Relaxed crystal structures

Y2Mn3O6 (P-1), relaxed in r2SCAN+U:
{"group": "P-1", "cell": {"a": 5.522, "b": 5.722, "c": 5.782, "alpha": 100.98, "beta": 106.2, "gamma": 114.17}, "sites": [["Y", "2i", 0.183, 0.828, 0.529], ["Mn", "1a", 0, 0, 0], ["Mn", "2i", 0.3066, 0.602, 0.0486], ["O", "2i", 0.0432, 0.4124, 0.2502], ["O", "2i", 0.2332, 0.2234, 0.7827], ["O", "2i", 0.3562, 0.9906, 0.2478]]}

Y2Mn4O7 (C2/m), relaxed in r2SCAN+U:
{"group": "C2/m", "cell": {"a": 10.484, "b": 3.319, "c": 9.525, "beta": 89.9}, "sites": [["Y", "4i", 0.3195, 0, 0.1376], ["Mn", "4i", 0.5846, 0, 0.2892], ["Mn", "4i", 0.8622, 0, 0.4365], ["O", "4i", 0.6809, 0, 0.0965], ["O", "4i", 0.944, 0, 0.23], ["O", "4i", 0.2233, 0, 0.3602], ["O", "2d", 0, 0.5, 0.5]]}

Y2Mn3O6 (C2/m), relaxed in r2SCAN+U:
{"group": "C2/m", "cell": {"a": 10.504, "b": 3.342, "c": 8.674, "beta": 109.16}, "sites": [["Y", "4i", 0.3638, 0, 0.1587], ["Mn", "4i", 0.6793, 0, 0.3381], ["Mn", "2c", 0, 0, 0.5], ["O", "4i", 0.7134, 0, 0.1131], ["O", "4i", 0.0173, 0, 0.2644], ["O", "4i", 0.3388, 0, 0.4186]]}

Y2Mn2O5 (C2/m), relaxed in r2SCAN+U:
{"group": "C2/m", "cell": {"a": 10.735, "b": 3.359, "c": 8.318, "beta": 124.85}, "sites": [["Y", "4i", 0.7697, 0, 0.1947], ["Mn", "4i", 0.5909, 0, 0.3904], ["O", "4i", 0.3763, 0, 0.1328], ["O", "4i", 0.2005, 0, 0.3182], ["O", "2c", 0, 0, 0.5]]}
